Relaxed structures from a DFT study of the reaction Si-N + NH3 → Si-NH2 + H-N of one molecule with one Si-N bond in amorphous SiBCN with 8% H (modelled as Si28B24N54C8H10)

They can include metastable forms, forms that only their symmetry keeps from distorting, and reference structures, such as a clean host or a free molecule. Many lattices were held, and may come from another functional. Learned potentials proposed many of the starting structures, and made any amorphous part.

A cell of the film with the gas or its products, at a minimum along the reaction's path (24 B, 8 C, 13 H, 55 N and 28 Si atoms), relaxed in r2SCAN+rVV10:
128
Lattice="10.8707 -0.2289 -0.0519 -0.2231 10.5665 0.1916 -0.0563 0.1841 11.2328" pbc="T T T"
H 7.166 0.116 -0.009
H 4.47 1.787 0.022
H 8.921 4.21 0.096
N 10.83 -0.04 0.34
N 4.291 2.746 0.402
N 2.909 4.854 0.514
Si 5.051 7.056 0.456
N 2.278 0.888 0.647
H 1.897 4.916 0.589
Si 8.511 2.088 0.798
H 3.344 2.826 0.753
N 9.267 3.621 0.856
N 6.749 7.298 0.933
B 0.895 1.131 0.981
N 8.739 8.862 1.054
B 9.38 10.194 1.188
Si 5.696 2.962 1.503
N 6.957 1.864 1.639
N 9.033 0.712 1.729
N 4.005 6.906 1.736
N 4.239 10.091 1.739
N 0.658 2.062 2.035
Si 3.866 5.202 1.996
Si 3.297 0.739 2.057
B 9.348 4.224 2.171
Si 7.095 5.902 2.191
Si 7.604 8.4 2.312
C 5.744 4.578 2.428
N 8.688 5.417 2.538
N 4.335 2.062 2.676
Si 7.649 0.789 2.761
N 6.799 9.753 2.911
B 0.533 3.115 3.017
B 0.676 1.056 3.142
N 10.109 3.512 3.177
Si 3.264 7.191 3.24
Si 5.106 9.645 3.191
H 0.95 7.497 3.307
N 2.812 5.425 3.367
C 2.081 0.445 3.463
N 1.807 8.015 3.509
C 7.363 7.143 3.593
N 4.551 8.192 3.889
N 10.511 0.871 4.079
B 8.522 6.044 4.071
N 7.936 1.774 4.176
N 5.316 0.16 4.312
Si 4.797 1.747 4.294
B 2.391 1.84 4.318
Si 9.543 2.351 4.284
C 1.534 3.123 4.279
B 2.517 4.378 4.424
Si 6.222 4.462 4.405
Si 1.596 9.376 4.512
Si 5.862 7.372 4.627
N 9.762 6.584 4.82
N 7.836 4.937 4.94
N 5.243 5.808 4.873
H 10.418 5.806 4.937
N -0.027 9.453 5.139
B 0.131 0.298 5.261
N 3.425 1.742 5.346
C 5.8 2.87 5.31
B 7.139 2.013 5.405
H 5.231 10.225 5.386
N 3.297 4.473 5.61
B 0.697 2.537 5.661
B 4.06 5.726 5.655
N 10.213 2.818 5.822
Si 10.186 7.867 5.898
N 2.539 9.351 5.954
N 6.11 8.073 6.234
Si 2.861 0.429 6.301
C 1.009 1.091 6.379
B 7.972 5.115 6.404
Si 4.324 3.424 6.5
B 7.511 7.7 6.545
N 7.8 1.437 6.569
C 3.718 6.75 6.737
N 8.675 8.555 6.663
N 0.69 7.513 6.94
B 5.05 7.512 7.047
Si 2.396 7.973 7.024
Si 9.14 2.524 7.092
N 7.667 6.375 7.122
N 8.167 3.951 7.29
N 5.239 4.665 7.431
H 0.523 6.603 7.377
N 3.985 0.189 7.601
B 7.257 1.136 7.867
N 3.596 2.75 7.97
B 4.295 5.711 8.031
Si 0.377 0.712 8.109
Si 6.648 3.993 8.136
Si 8.616 9.243 8.274
N 9.988 1.693 8.442
N 5.22 7.164 8.515
N 8.04 0.13 8.585
Si 4.618 1.481 8.551
N 2.962 8.562 8.633
C 6.341 2.166 8.652
Si 7.009 6.704 8.717
N 10.226 9.572 8.661
B 2.793 10.019 8.681
H -0.01 9.013 8.821
B 2.967 3.653 8.93
N 1.844 0.25 9.021
N 3.37 5.063 9.143
B 4.194 8.077 9.248
B 8.86 1.175 9.269
N 7.005 5.181 9.42
N 7.834 8.074 9.427
N 2.137 2.905 9.854
N 4.198 0.759 10.121
B 6.934 2.486 10.092
Si 2.494 1.238 10.221
N 8.226 1.893 10.372
B 6.142 4.824 10.503
H 1.717 3.432 10.614
B 3.623 5.313 10.554
N 4.464 8.464 10.619
H 4.317 3.474 10.788
N 6.378 3.515 10.988
N 5.019 5.694 10.962
Si 7.487 8.673 11.037
N 6.398 10.016 11.151
H 0.104 10.22 11.234
Si 4.705 10.063 11.287

A cell of the film after the reaction (24 B, 8 C, 13 H, 55 N and 28 Si atoms), relaxed in r2SCAN+rVV10:
128
Lattice="10.8707 -0.2289 -0.0519 -0.2231 10.5665 0.1916 -0.0563 0.1841 11.2328" pbc="T T T"
H 8.831 4.202 0.141
N 10.767 -0.018 0.321
N 4.359 2.483 0.291
Si 5.031 7.019 0.49
N 2.221 0.876 0.628
H 3.442 2.805 0.567
N 2.953 4.763 0.56
H 1.944 4.879 0.628
Si 8.561 2.064 0.781
H 6.592 0.953 0.917
N 9.204 3.627 0.898
B 0.851 1.137 0.967
N 6.718 7.336 0.962
N 8.717 8.859 1.084
B 9.348 10.19 1.202
Si 5.581 2.917 1.43
N 6.867 1.718 1.578
N 4.231 10.113 1.725
N 9.002 0.709 1.756
N 4.018 6.847 1.787
Si 3.287 0.805 1.99
N 0.605 2.076 2.017
Si 3.866 5.143 2.044
B 9.324 4.246 2.199
Si 7.073 5.89 2.222
Si 7.591 8.377 2.337
C 5.758 4.522 2.443
N 8.68 5.446 2.559
N 4.296 2.12 2.661
Si 7.646 0.746 2.826
N 6.774 9.734 2.911
B 0.515 3.13 3.006
B 0.644 1.066 3.123
N 10.1 3.541 3.186
Si 5.069 9.655 3.19
Si 3.246 7.171 3.261
H 0.933 7.499 3.303
C 2.056 0.457 3.419
N 2.787 5.409 3.389
N 1.794 8.01 3.507
C 7.335 7.139 3.624
N 4.521 8.213 3.9
N 10.471 0.88 4.063
N 7.889 1.844 4.14
B 8.503 6.059 4.104
N 5.336 0.219 4.271
B 2.352 1.839 4.289
Si 4.752 1.79 4.281
Si 9.528 2.375 4.278
C 1.506 3.128 4.27
B 2.484 4.379 4.446
Si 6.191 4.478 4.421
Si 1.586 9.389 4.494
Si 5.828 7.391 4.649
N 5.2 5.826 4.88
N 9.742 6.593 4.863
N 7.809 4.949 4.962
H 10.398 5.815 4.976
N -0.046 9.463 5.118
B 0.11 0.309 5.242
N 3.382 1.748 5.306
C 5.755 2.895 5.324
B 7.095 2.059 5.401
H 5.233 10.3 5.358
B 0.674 2.543 5.646
N 3.253 4.499 5.641
B 4.018 5.756 5.681
N 10.189 2.836 5.811
Si 10.188 7.891 5.919
N 2.527 9.375 5.933
Si 2.845 0.445 6.289
C 0.982 1.102 6.349
N 6.094 8.091 6.25
B 7.95 5.139 6.425
Si 4.302 3.47 6.524
N 7.764 1.474 6.552
B 7.496 7.721 6.56
N 8.659 8.58 6.675
C 3.698 6.784 6.768
N 0.689 7.577 6.983
Si 9.122 2.555 7.082
N 7.655 6.4 7.145
B 5.035 7.535 7.073
Si 2.406 8.056 7.07
N 8.148 3.972 7.305
N 5.23 4.696 7.448
H 0.526 6.678 7.444
N 4.027 0.27 7.501
B 7.23 1.175 7.853
N 3.567 2.794 7.984
Si 0.376 0.739 8.086
B 4.293 5.749 8.07
Si 6.635 4.027 8.158
Si 8.601 9.263 8.285
N 9.968 1.719 8.41
Si 4.599 1.516 8.499
N 5.21 7.172 8.541
N 8.004 0.162 8.582
N 3.018 8.668 8.639
C 6.322 2.192 8.687
Si 6.993 6.73 8.74
N 10.201 9.614 8.677
H -0.026 9.059 8.825
B 2.96 10.186 8.845
N 1.814 0.363 8.982
B 2.954 3.698 8.956
B 8.868 1.203 9.247
N 3.384 5.09 9.186
B 4.164 8.084 9.282
N 7.014 5.203 9.439
N 7.812 8.113 9.451
N 4.033 0.462 9.894
N 2.111 2.964 9.872
B 6.965 2.522 10.107
Si 2.456 1.297 10.218
H 6.625 10.577 10.223
N 8.257 1.912 10.364
B 6.179 4.83 10.542
H 4.483 3.06 10.612
B 3.672 5.247 10.602
H 1.777 3.491 10.672
N 4.39 8.402 10.68
N 6.457 3.538 11.035
N 5.051 5.668 11.003
Si 7.457 8.696 11.073
N 6.362 10.081 11.089
H 0.035 10.258 11.19
Si 4.636 10.014 11.278

A cell of the film after the gas was taken out (24 B, 8 C, 10 H, 54 N and 28 Si atoms), relaxed in r2SCAN+rVV10:
124
Lattice="10.8707 -0.2289 -0.0519 -0.2231 10.5665 0.1916 -0.0563 0.1841 11.2328" pbc="T T T"
H 7.167 0.129 0.081
H 8.938 4.25 0.075
N 10.841 -0.009 0.336
Si 5.015 7.086 0.441
N 2.266 1.03 0.614
N 3.331 4.294 0.616
H 2.59 3.612 0.714
Si 8.512 2.115 0.795
N 9.231 3.66 0.856
B 0.88 1.2 0.964
N 6.709 7.346 0.979
N 8.735 8.879 1.057
B 9.389 10.205 1.176
Si 5.707 2.982 1.522
N 3.88 6.802 1.634
N 9.03 0.726 1.706
N 6.995 1.932 1.664
N 4.204 10.126 1.694
Si 3.298 0.821 1.963
N 0.621 2.103 2.033
Si 3.947 5.103 2.037
B 9.337 4.258 2.177
Si 7.115 5.944 2.211
Si 7.603 8.43 2.325
N 4.356 2.172 2.498
C 5.809 4.604 2.458
N 8.712 5.465 2.551
Si 7.656 0.809 2.752
N 6.78 9.787 2.89
B 0.509 3.147 3.023
B 0.666 1.08 3.121
Si 5.078 9.651 3.118
N 10.078 3.526 3.186
Si 3.24 7.152 3.176
H 0.936 7.517 3.288
C 2.087 0.48 3.411
N 2.837 5.384 3.357
N 1.809 8.008 3.494
C 7.388 7.18 3.619
N 4.57 8.162 3.784
N 10.513 0.88 4.075
B 8.542 6.08 4.096
N 5.23 0.208 4.192
Si 4.78 1.82 4.191
N 7.936 1.759 4.188
B 2.349 1.845 4.311
Si 9.537 2.353 4.293
C 1.516 3.141 4.284
B 2.519 4.378 4.433
Si 6.253 4.49 4.419
Si 1.617 9.392 4.477
Si 5.865 7.39 4.621
N 9.78 6.604 4.846
N 5.248 5.823 4.877
N 7.852 4.971 4.973
H 10.431 5.823 4.969
N -0.006 9.468 5.129
B 0.14 0.31 5.257
N 3.425 1.761 5.284
C 5.794 2.878 5.279
H 5.083 10.308 5.292
B 7.13 2.004 5.402
N 3.299 4.488 5.617
B 0.691 2.544 5.675
B 4.066 5.74 5.661
N 10.203 2.813 5.833
Si 10.204 7.891 5.913
N 2.569 9.371 5.918
N 6.119 8.052 6.245
Si 2.873 0.451 6.28
C 1.011 1.103 6.389
B 7.973 5.124 6.443
Si 4.335 3.446 6.498
N 7.786 1.433 6.574
B 7.516 7.685 6.594
N 8.682 8.546 6.698
C 3.725 6.753 6.755
N 0.71 7.553 6.951
Si 2.418 7.999 7.012
Si 9.13 2.52 7.105
B 5.064 7.493 7.066
N 7.672 6.364 7.2
N 8.16 3.944 7.309
N 5.256 4.667 7.442
H 0.542 6.657 7.417
N 3.974 0.211 7.594
B 7.24 1.125 7.87
N 3.578 2.765 7.938
Si 0.378 0.732 8.143
B 4.316 5.72 8.078
Si 6.646 3.962 8.155
Si 8.617 9.24 8.31
Si 4.593 1.51 8.544
N 9.964 1.713 8.477
N 5.218 7.132 8.54
N 8.033 0.137 8.607
C 6.311 2.145 8.629
N 2.972 8.591 8.621
N 10.227 9.587 8.693
B 2.781 10.05 8.682
Si 7.003 6.648 8.796
H -0.001 9.031 8.844
B 2.975 3.672 8.915
N 1.858 0.291 9.05
N 3.423 5.037 9.203
B 8.804 1.222 9.286
B 4.188 8.095 9.253
N 6.989 5.082 9.509
N 7.811 8.064 9.465
N 2.074 2.961 9.783
N 4.214 0.878 10.138
B 6.752 2.418 10.112
Si 2.533 1.345 10.211
N 8.112 1.967 10.372
H 1.542 3.505 10.453
B 6.027 4.763 10.533
B 3.766 5.082 10.617
N 4.474 8.523 10.607
N 5.056 5.759 10.946
N 5.949 3.384 10.987
Si 7.459 8.698 11.059
N 6.394 10.061 11.165
H 0.129 10.275 11.212
Si 4.696 10.148 11.254
